Relaxed surfaces of Ru11Ni11Al20Te2 (P-4m2)

Miller indices refer to the conventional cell with roughly a = 4.1 Å, c = 36.4 Å. A slab's termination, or an adsorbate's site, needn't be the most stable one. Unless it was free, the lattice is the bulk crystal's, which may come from another functional.

A (001) slab (20 Al, 11 Ni, 11 Ru and 2 Te atoms), relaxed in RPBE:
44
Lattice="4.0522 0 0 0 4.0522 0 0 0 48.4766" pbc="T T F"
Te 2.026 0 6.969
Ni 2.026 2.026 8.627
Ru 0 0 8.695
Al 0 2.026 10.165
Al 2.026 0 10.256
Ru 0 0 11.81
Ni 2.026 2.026 11.79
Al 2.026 0 13.349
Al 0 2.026 13.341
Ru 0 0 14.914
Ni 2.026 2.026 14.909
Al 2.026 0 16.46
Al 0 2.026 16.46
Ru 0 0 18.021
Ni 2.026 2.026 18.02
Al 2.026 0 19.573
Al 0 2.026 19.573
Ru 0 0 21.13
Ni 2.026 2.026 21.129
Al 2.026 0 22.684
Al 0 2.026 22.684
Ru 0 0 24.238
Ni 2.026 2.026 24.238
Al 2.026 0 25.793
Al 0 2.026 25.793
Ru 0 0 27.346
Ni 2.026 2.026 27.348
Al 2.026 0 28.903
Al 0 2.026 28.903
Ru 0 0 30.456
Ni 2.026 2.026 30.457
Al 2.026 0 32.017
Al 0 2.026 32.016
Ru 0 0 33.563
Ni 2.026 2.026 33.568
Al 2.026 0 35.136
Al 0 2.026 35.128
Ru 0 0 36.667
Ni 2.026 2.026 36.686
Al 0 2.026 38.221
Al 2.026 0 38.312
Ru 0 0 39.782
Ni 2.026 2.026 39.849
Te 0 2.026 41.507

A (001) slab with H added as an adsorbate (40 Al, 1 H, 22 Ni, 22 Ru and 4 Te atoms), relaxed in RPBE with the first 78 atoms held:
89
Lattice="4.0522 4.0522 0 -4.0522 4.0522 0 0 0 48.4766" pbc="T T F"
Te -2.026 4.052 5.719
Te 2.026 4.052 5.719
Ru 0 0 7.445
Ni -2.026 2.026 7.377
Ni 2.026 2.026 7.377
Ru 0 4.052 7.445
Al 0 2.026 8.915
Al 0 6.078 8.915
Al -2.026 4.052 9.006
Al 2.026 4.052 9.006
Ni -2.026 2.026 10.54
Ni 2.026 2.026 10.54
Ru 0 0 10.56
Ru 0 4.052 10.56
Al 0 2.026 12.091
Al -2.026 4.052 12.099
Al 2.026 4.052 12.099
Al 0 6.078 12.091
Ru 0 0 13.664
Ni -2.026 2.026 13.659
Ni 2.026 2.026 13.659
Ru 0 4.052 13.664
Al 0 2.026 15.21
Al -2.026 4.052 15.21
Al 2.026 4.052 15.21
Al 0 6.078 15.21
Ru 0 0 16.771
Ni -2.026 2.026 16.77
Ni 2.026 2.026 16.77
Ru 0 4.052 16.771
Al 0 2.026 18.323
Al -2.026 4.052 18.323
Al 2.026 4.052 18.323
Al 0 6.078 18.323
Ru 0 0 19.88
Ni -2.026 2.026 19.879
Ni 2.026 2.026 19.879
Ru 0 4.052 19.88
Al 0 2.026 21.434
Al -2.026 4.052 21.434
Al 2.026 4.052 21.434
Al 0 6.078 21.434
Ru 0 0 22.988
Ni -2.026 2.026 22.988
Ni 2.026 2.026 22.988
Ru 0 4.052 22.988
Al 0 2.026 24.543
Al -2.026 4.052 24.543
Al 2.026 4.052 24.543
Al 0 6.078 24.543
Ru 0 0 26.096
Ni -2.026 2.026 26.098
Ni 2.026 2.026 26.098
Ru 0 4.052 26.096
Al 0 2.026 27.653
Al -2.026 4.052 27.653
Al 2.026 4.052 27.653
Al 0 6.078 27.653
Ru 0 0 29.206
Ni -2.026 2.026 29.207
Ni 2.026 2.026 29.207
Ru 0 4.052 29.206
Al 0 2.026 30.766
Al -2.026 4.052 30.767
Al 2.026 4.052 30.767
Al 0 6.078 30.766
Ru 0 0 32.313
Ni -2.026 2.026 32.318
Ni 2.026 2.026 32.318
Ru 0 4.052 32.313
Al 0 2.026 33.878
Al -2.026 4.052 33.886
Al 2.026 4.052 33.886
Al 0 6.078 33.878
Ru 0 0 35.417
Ni -2.026 2.026 35.436
Ni 2.026 2.026 35.436
Ru 0 4.052 35.417
Al -0.004 2.022 36.982
Al -2.021 4.065 36.973
Al 0 6.076 36.979
Al 2.023 4.056 37.062
Ru -0.034 4.046 38.534
Ni 2.026 2.051 38.6
Ru -3.995 4.043 38.563
Ni 2.03 6.071 38.678
H -2.216 3.722 38.915
Te 0.059 2.029 40.32
Te -0.072 6.037 40.324

A (001) slab with H added as an adsorbate (40 Al, 1 H, 22 Ni, 22 Ru and 4 Te atoms), relaxed in RPBE with the first 78 atoms held:
89
Lattice="4.0522 4.0522 0 -4.0522 4.0522 0 0 0 48.4766" pbc="T T F"
Te -2.026 4.052 5.719
Te 2.026 4.052 5.719
Ru 0 0 7.445
Ni -2.026 2.026 7.377
Ni 2.026 2.026 7.377
Ru 0 4.052 7.445
Al 0 2.026 8.915
Al 0 6.078 8.915
Al -2.026 4.052 9.006
Al 2.026 4.052 9.006
Ni -2.026 2.026 10.54
Ni 2.026 2.026 10.54
Ru 0 0 10.56
Ru 0 4.052 10.56
Al 0 2.026 12.091
Al -2.026 4.052 12.099
Al 2.026 4.052 12.099
Al 0 6.078 12.091
Ru 0 0 13.664
Ni -2.026 2.026 13.659
Ni 2.026 2.026 13.659
Ru 0 4.052 13.664
Al 0 2.026 15.21
Al -2.026 4.052 15.21
Al 2.026 4.052 15.21
Al 0 6.078 15.21
Ru 0 0 16.771
Ni -2.026 2.026 16.77
Ni 2.026 2.026 16.77
Ru 0 4.052 16.771
Al 0 2.026 18.323
Al -2.026 4.052 18.323
Al 2.026 4.052 18.323
Al 0 6.078 18.323
Ru 0 0 19.88
Ni -2.026 2.026 19.879
Ni 2.026 2.026 19.879
Ru 0 4.052 19.88
Al 0 2.026 21.434
Al -2.026 4.052 21.434
Al 2.026 4.052 21.434
Al 0 6.078 21.434
Ru 0 0 22.988
Ni -2.026 2.026 22.988
Ni 2.026 2.026 22.988
Ru 0 4.052 22.988
Al 0 2.026 24.543
Al -2.026 4.052 24.543
Al 2.026 4.052 24.543
Al 0 6.078 24.543
Ru 0 0 26.096
Ni -2.026 2.026 26.098
Ni 2.026 2.026 26.098
Ru 0 4.052 26.096
Al 0 2.026 27.653
Al -2.026 4.052 27.653
Al 2.026 4.052 27.653
Al 0 6.078 27.653
Ru 0 0 29.206
Ni -2.026 2.026 29.207
Ni 2.026 2.026 29.207
Ru 0 4.052 29.206
Al 0 2.026 30.766
Al -2.026 4.052 30.767
Al 2.026 4.052 30.767
Al 0 6.078 30.766
Ru 0 0 32.313
Ni -2.026 2.026 32.318
Ni 2.026 2.026 32.318
Ru 0 4.052 32.313
Al 0 2.026 33.878
Al -2.026 4.052 33.886
Al 2.026 4.052 33.886
Al 0 6.078 33.878
Ru 0 0 35.417
Ni -2.026 2.026 35.436
Ni 2.026 2.026 35.436
Ru 0 4.052 35.417
Al 0.002 2.029 36.982
Al -2.026 4.039 36.958
Al -0.002 6.082 36.982
Al 2.026 4.048 37.074
Ru -3.988 4.061 38.55
Ru -0.064 4.061 38.55
Ni 2.026 6.049 38.605
Ni 2.026 2.039 38.682
H -2.026 4.372 38.89
Te -0.064 2.045 40.324
Te 0.064 6.097 40.324

A (001) slab with H added as an adsorbate (40 Al, 1 H, 22 Ni, 22 Ru and 4 Te atoms), relaxed in RPBE with the first 78 atoms held:
89
Lattice="4.0522 4.0522 0 -4.0522 4.0522 0 0 0 48.4766" pbc="T T F"
Te -2.026 4.052 5.719
Te 2.026 4.052 5.719
Ru 0 0 7.445
Ni -2.026 2.026 7.377
Ni 2.026 2.026 7.377
Ru 0 4.052 7.445
Al 0 2.026 8.915
Al 0 6.078 8.915
Al -2.026 4.052 9.006
Al 2.026 4.052 9.006
Ni -2.026 2.026 10.54
Ni 2.026 2.026 10.54
Ru 0 0 10.56
Ru 0 4.052 10.56
Al 0 2.026 12.091
Al -2.026 4.052 12.099
Al 2.026 4.052 12.099
Al 0 6.078 12.091
Ru 0 0 13.664
Ni -2.026 2.026 13.659
Ni 2.026 2.026 13.659
Ru 0 4.052 13.664
Al 0 2.026 15.21
Al -2.026 4.052 15.21
Al 2.026 4.052 15.21
Al 0 6.078 15.21
Ru 0 0 16.771
Ni -2.026 2.026 16.77
Ni 2.026 2.026 16.77
Ru 0 4.052 16.771
Al 0 2.026 18.323
Al -2.026 4.052 18.323
Al 2.026 4.052 18.323
Al 0 6.078 18.323
Ru 0 0 19.88
Ni -2.026 2.026 19.879
Ni 2.026 2.026 19.879
Ru 0 4.052 19.88
Al 0 2.026 21.434
Al -2.026 4.052 21.434
Al 2.026 4.052 21.434
Al 0 6.078 21.434
Ru 0 0 22.988
Ni -2.026 2.026 22.988
Ni 2.026 2.026 22.988
Ru 0 4.052 22.988
Al 0 2.026 24.543
Al -2.026 4.052 24.543
Al 2.026 4.052 24.543
Al 0 6.078 24.543
Ru 0 0 26.096
Ni -2.026 2.026 26.098
Ni 2.026 2.026 26.098
Ru 0 4.052 26.096
Al 0 2.026 27.653
Al -2.026 4.052 27.653
Al 2.026 4.052 27.653
Al 0 6.078 27.653
Ru 0 0 29.206
Ni -2.026 2.026 29.207
Ni 2.026 2.026 29.207
Ru 0 4.052 29.206
Al 0 2.026 30.766
Al -2.026 4.052 30.767
Al 2.026 4.052 30.767
Al 0 6.078 30.766
Ru 0 0 32.313
Ni -2.026 2.026 32.318
Ni 2.026 2.026 32.318
Ru 0 4.052 32.313
Al 0 2.026 33.878
Al -2.026 4.052 33.886
Al 2.026 4.052 33.886
Al 0 6.078 33.878
Ru 0 0 35.417
Ni -2.026 2.026 35.436
Ni 2.026 2.026 35.436
Ru 0 4.052 35.417
Al -0.002 2.025 36.983
Al -2.021 4.052 36.963
Al -0.002 6.08 36.983
Al 2.022 4.052 37.066
Ru -0.035 4.052 38.538
Ni -2.025 2.025 38.642
Ni 2.028 2.027 38.642
Ru -3.993 4.052 38.57
H -2.207 4.052 38.899
Te -0.003 2.049 40.326
Te -0.003 6.056 40.326

A (001) slab with O2H added as an adsorbate (40 Al, 1 H, 22 Ni, 2 O, 22 Ru and 4 Te atoms), relaxed in RPBE with the first 78 atoms held:
91
Lattice="4.0522 4.0522 0 -4.0522 4.0522 0 0 0 48.4766" pbc="T T F"
Te -2.026 4.052 5.719
Te 2.026 4.052 5.719
Ru 0 0 7.445
Ni -2.026 2.026 7.377
Ni 2.026 2.026 7.377
Ru 0 4.052 7.445
Al 0 2.026 8.915
Al 0 6.078 8.915
Al -2.026 4.052 9.006
Al 2.026 4.052 9.006
Ni -2.026 2.026 10.54
Ni 2.026 2.026 10.54
Ru 0 0 10.56
Ru 0 4.052 10.56
Al 0 2.026 12.091
Al -2.026 4.052 12.099
Al 2.026 4.052 12.099
Al 0 6.078 12.091
Ru 0 0 13.664
Ni -2.026 2.026 13.659
Ni 2.026 2.026 13.659
Ru 0 4.052 13.664
Al 0 2.026 15.21
Al -2.026 4.052 15.21
Al 2.026 4.052 15.21
Al 0 6.078 15.21
Ru 0 0 16.771
Ni -2.026 2.026 16.77
Ni 2.026 2.026 16.77
Ru 0 4.052 16.771
Al 0 2.026 18.323
Al -2.026 4.052 18.323
Al 2.026 4.052 18.323
Al 0 6.078 18.323
Ru 0 0 19.88
Ni -2.026 2.026 19.879
Ni 2.026 2.026 19.879
Ru 0 4.052 19.88
Al 0 2.026 21.434
Al -2.026 4.052 21.434
Al 2.026 4.052 21.434
Al 0 6.078 21.434
Ru 0 0 22.988
Ni -2.026 2.026 22.988
Ni 2.026 2.026 22.988
Ru 0 4.052 22.988
Al 0 2.026 24.543
Al -2.026 4.052 24.543
Al 2.026 4.052 24.543
Al 0 6.078 24.543
Ru 0 0 26.096
Ni -2.026 2.026 26.098
Ni 2.026 2.026 26.098
Ru 0 4.052 26.096
Al 0 2.026 27.653
Al -2.026 4.052 27.653
Al 2.026 4.052 27.653
Al 0 6.078 27.653
Ru 0 0 29.206
Ni -2.026 2.026 29.207
Ni 2.026 2.026 29.207
Ru 0 4.052 29.206
Al 0 2.026 30.766
Al -2.026 4.052 30.767
Al 2.026 4.052 30.767
Al 0 6.078 30.766
Ru 0 0 32.313
Ni -2.026 2.026 32.318
Ni 2.026 2.026 32.318
Ru 0 4.052 32.313
Al 0 2.026 33.878
Al -2.026 4.052 33.886
Al 2.026 4.052 33.886
Al 0 6.078 33.878
Ru 0 0 35.417
Ni -2.026 2.026 35.436
Ni 2.026 2.026 35.436
Ru 0 4.052 35.417
Al 0.002 6.078 36.93
Al -0.001 2.028 36.983
Al -2.025 4.052 37.043
Al 2.025 4.053 37.044
Ru 0.002 4.099 38.539
Ru 0.002 8.062 38.53
Ni -1.987 6.08 38.581
Ni 1.988 6.079 38.576
Te 0.008 2.021 40.105
Te 0.003 6.087 40.309
O 0.345 1.899 42.283
O 0.187 3.192 42.914
H -0.709 3.112 43.298

A (001) slab with O2H added as an adsorbate (40 Al, 1 H, 22 Ni, 2 O, 22 Ru and 4 Te atoms), relaxed in RPBE with the first 78 atoms held:
91
Lattice="4.0522 4.0522 0 -4.0522 4.0522 0 0 0 48.4766" pbc="T T F"
Te -2.026 4.052 5.719
Te 2.026 4.052 5.719
Ru 0 0 7.445
Ni -2.026 2.026 7.377
Ni 2.026 2.026 7.377
Ru 0 4.052 7.445
Al 0 2.026 8.915
Al 0 6.078 8.915
Al -2.026 4.052 9.006
Al 2.026 4.052 9.006
Ni -2.026 2.026 10.54
Ni 2.026 2.026 10.54
Ru 0 0 10.56
Ru 0 4.052 10.56
Al 0 2.026 12.091
Al -2.026 4.052 12.099
Al 2.026 4.052 12.099
Al 0 6.078 12.091
Ru 0 0 13.664
Ni -2.026 2.026 13.659
Ni 2.026 2.026 13.659
Ru 0 4.052 13.664
Al 0 2.026 15.21
Al -2.026 4.052 15.21
Al 2.026 4.052 15.21
Al 0 6.078 15.21
Ru 0 0 16.771
Ni -2.026 2.026 16.77
Ni 2.026 2.026 16.77
Ru 0 4.052 16.771
Al 0 2.026 18.323
Al -2.026 4.052 18.323
Al 2.026 4.052 18.323
Al 0 6.078 18.323
Ru 0 0 19.88
Ni -2.026 2.026 19.879
Ni 2.026 2.026 19.879
Ru 0 4.052 19.88
Al 0 2.026 21.434
Al -2.026 4.052 21.434
Al 2.026 4.052 21.434
Al 0 6.078 21.434
Ru 0 0 22.988
Ni -2.026 2.026 22.988
Ni 2.026 2.026 22.988
Ru 0 4.052 22.988
Al 0 2.026 24.543
Al -2.026 4.052 24.543
Al 2.026 4.052 24.543
Al 0 6.078 24.543
Ru 0 0 26.096
Ni -2.026 2.026 26.098
Ni 2.026 2.026 26.098
Ru 0 4.052 26.096
Al 0 2.026 27.653
Al -2.026 4.052 27.653
Al 2.026 4.052 27.653
Al 0 6.078 27.653
Ru 0 0 29.206
Ni -2.026 2.026 29.207
Ni 2.026 2.026 29.207
Ru 0 4.052 29.206
Al 0 2.026 30.766
Al -2.026 4.052 30.767
Al 2.026 4.052 30.767
Al 0 6.078 30.766
Ru 0 0 32.313
Ni -2.026 2.026 32.318
Ni 2.026 2.026 32.318
Ru 0 4.052 32.313
Al 0 2.026 33.878
Al -2.026 4.052 33.886
Al 2.026 4.052 33.886
Al 0 6.078 33.878
Ru 0 0 35.417
Ni -2.026 2.026 35.436
Ni 2.026 2.026 35.436
Ru 0 4.052 35.417
Al 0.001 2.027 36.951
Al -0.008 6.078 36.982
Al 2.027 4.045 37.06
Al -2.024 4.059 37.058
Ru 0.01 0.032 38.542
Ru 0.01 4.025 38.546
Ni 2.02 6.079 38.52
Ni 2.022 2.025 38.591
Te 0.033 6.082 40.21
Te -0.021 2.015 40.308
O 1.635 1.756 41.841
O 1.25 2.233 43.155
H 1.027 1.392 43.603
